Relaxed structures: P21/c Pd7Se2(10-1) on P-6m2 WC(10-10)

2 cells of Pd7Se2(10-1) on 13 of WC(10-10), with [101] along [2-429]; the film is strained by −2.1% and −4.4% in the plane and +4.8% along its normal. The learned potential PET-MAD placed the film on the substrate, for up to three pairs of terminations. DFT then relaxed up to 6 Å on each side of the interface, with the rest of the substrate held and the rest of the film rigid, and the same atoms of each slab alone.

The strained slab of P21/c Pd7Se2(10-1) alone (70 Pd and 20 Se atoms), relaxed in r2SCAN+rVV10:
90
Lattice="-8.4986 -5.8098 0 5.6658 -8.7147 0 0 0 25.6" pbc="T T F"
Se 0.589 -6.764 6.862
Se -2.244 -2.407 6.862
Pd -1.02 -9.665 7.158
Pd -3.853 -5.308 7.16
Se -3.617 -12.941 7.462
Se -6.45 -8.583 7.463
Pd 1.207 -10.986 8.072
Pd 3.263 -9.071 8.136
Pd -1.626 -6.628 8.072
Pd 0.43 -4.713 8.136
Pd -3.694 -10.591 8.192
Pd -6.527 -6.234 8.192
Pd -1.435 -12.116 8.369
Pd -4.268 -7.759 8.369
Pd 2.64 -6.476 8.355
Pd -0.193 -2.119 8.355
Pd 0.536 -8.165 8.835
Pd -2.297 -3.808 8.835
Se -2.222 -8.833 8.975
Se -5.055 -4.476 8.976
Pd -2.997 -14.161 9.549
Pd -5.83 -9.804 9.549
Se 1.83 -9.501 10.319
Se -1.003 -5.144 10.319
Pd -0.75 -10.164 10.467
Pd -3.583 -5.807 10.467
Pd -3.033 -11.667 10.689
Pd -5.866 -7.309 10.689
Pd 1.14 -6.128 10.768
Pd -1.693 -1.771 10.768
Pd 3.394 -7.694 11.055
Pd -1.38 -7.415 11.059
Pd 0.561 -3.337 11.055
Pd -4.213 -3.058 11.059
Pd -3.587 -9.013 11.23
Pd -6.42 -4.655 11.231
Se 3.278 -5.264 11.631
Se 0.445 -0.906 11.631
Pd 0.917 -8.405 12.238
Pd -1.916 -4.047 12.238
Se -1.456 -11.527 12.686
Se -4.289 -7.17 12.686
Pd -3.096 -13.65 13.136
Pd -5.929 -9.293 13.136
Pd 3.19 -9.506 13.304
Pd -1.566 -9.128 13.281
Pd 0.358 -5.149 13.304
Pd -4.399 -4.771 13.281
Pd 0.69 -10.752 13.611
Pd -2.143 -6.395 13.611
Pd -3.613 -10.991 13.697
Pd -6.446 -6.633 13.697
Pd 2.612 -6.697 13.752
Pd -0.221 -2.34 13.752
Se -0.069 -7.475 14.265
Se -2.902 -3.118 14.265
Pd -0.827 -12.728 14.815
Pd -3.66 -8.371 14.815
Se 3.79 -8.049 15.416
Se 0.957 -3.692 15.416
Pd 1.404 -8.9 15.599
Pd -1.429 -4.543 15.599
Pd -5.322 -10.505 15.751
Pd -1.096 -10.083 15.835
Pd -8.155 -6.148 15.751
Pd -3.929 -5.726 15.835
Pd 0.896 -6.109 16.041
Pd -1.937 -1.751 16.041
Pd -3.11 -12.13 16.114
Pd -5.943 -7.773 16.114
Pd 1.242 -11.545 16.585
Pd -1.591 -7.187 16.585
Se -3.276 -9.709 16.873
Se -6.108 -5.352 16.873
Pd 2.988 -7.002 17.499
Pd 0.155 -2.644 17.499
Pd -1.136 -12.109 18.107
Pd 0.637 -8.054 18.089
Pd -3.969 -7.752 18.107
Pd -2.196 -3.697 18.089
Pd 5.3 -8.287 18.25
Pd 2.467 -3.93 18.25
Pd 2.972 -9.667 18.402
Pd 0.139 -5.31 18.402
Pd -1.612 -9.383 18.617
Pd -4.445 -5.026 18.617
Pd -3.741 -11.216 18.692
Se 0.68 -10.443 18.738
Pd -6.574 -6.858 18.692
Se -2.153 -6.086 18.738
